Relaxed point defects in LaAlO3 (R-3c)

Each is one defect in a periodic cell, named by the atoms that it adds and removes. Nearby atoms may have rearranged, and its site needn't be the most stable one. Unless it was free, the lattice is the bulk crystal's, which may come from another functional.

One interstitial Li atom (Al16La16LiO48, charge +1), loosely relaxed in r2SCAN:
81
Lattice="-5.3682 3.0993 8.7401 -5.3682 -3.0993 -8.7401 0 -6.1987 8.7401" pbc="T T T"
La -5.366 -3.078 -5.448
O -6.709 -2.429 -3.36
O -4.017 -2.417 -3.338
O -5.317 -4.756 -3.146
Al -5.357 -3.075 -2.189
Li -2.689 -3.073 -2.194
O -5.394 -1.399 -1.23
La -5.372 -6.166 -1.094
La -8.063 -1.544 -1.103
O -6.701 -3.769 -1.044
O -4.01 -3.686 -1.014
La -2.696 -1.191 -0.869
Al -5.35 -9.247 0.011
Al -2.696 -4.608 -0.017
O -6.729 -5.527 1.009
O -4.034 -5.472 1.013
O -9.409 -0.879 0.982
O -6.731 -0.839 1.011
La -5.369 -3.077 1.073
O -4.055 -0.829 1.062
O -1.349 -0.783 1.087
O -5.315 -7.817 1.244
O -8.029 -3.182 1.198
O -2.653 -3.148 1.24
Al -8.068 -1.531 2.125
Al -5.359 -6.175 2.181
Al -2.694 -1.523 2.239
O -5.391 -4.536 3.121
O -8.104 0.099 3.116
La -8.06 -4.692 3.208
O -2.732 0.126 3.167
O -6.721 -6.872 3.328
La -2.695 -4.637 3.266
O -9.414 -2.265 3.28
O -6.707 -2.224 3.302
O -4.03 -2.223 3.347
La -5.391 0.024 3.289
O -4.031 -6.831 3.376
O -1.353 -2.174 3.379
Al -0.045 -3.105 4.35
Al -8.065 -7.734 4.385
Al -2.696 -7.744 4.376
Al -5.342 -3.105 4.352
La -8.07 -1.86 5.235
O -9.389 -4.005 5.322
O -6.734 -3.959 5.359
O -4.04 -3.996 5.377
O -1.344 -3.953 5.409
O -6.747 0.632 5.372
O -4.057 0.717 5.411
La -5.374 -6.193 5.462
La -2.699 -1.51 5.464
O -8.029 -6.298 5.608
O -2.664 -6.279 5.642
O -5.359 -1.653 5.588
Al -2.695 -4.588 6.547
Al -8.066 -4.667 6.555
Al -5.401 0.021 6.55
O -8.107 -2.979 7.465
O -2.727 -2.953 7.49
O -5.45 1.697 7.514
La -5.39 -3.058 7.641
O -9.417 -5.305 7.69
O -6.72 -5.26 7.724
O -4.028 -5.29 7.745
O -6.742 -0.644 7.694
O -4.05 -0.624 7.721
O -1.374 -5.247 7.781
Al -2.696 -1.518 8.718
Al -5.419 -6.149 8.751
O -6.732 -2.418 9.729
La -8.064 -4.615 9.837
O -4.04 -2.386 9.771
La -5.392 0.026 9.809
La -2.706 -4.563 9.894
O -5.376 -4.718 9.982
Al -5.403 -3.078 10.922
O -5.441 -1.434 11.856
O -6.728 -3.771 12.091
O -4.033 -3.727 12.092
La -5.392 -3.094 14.2
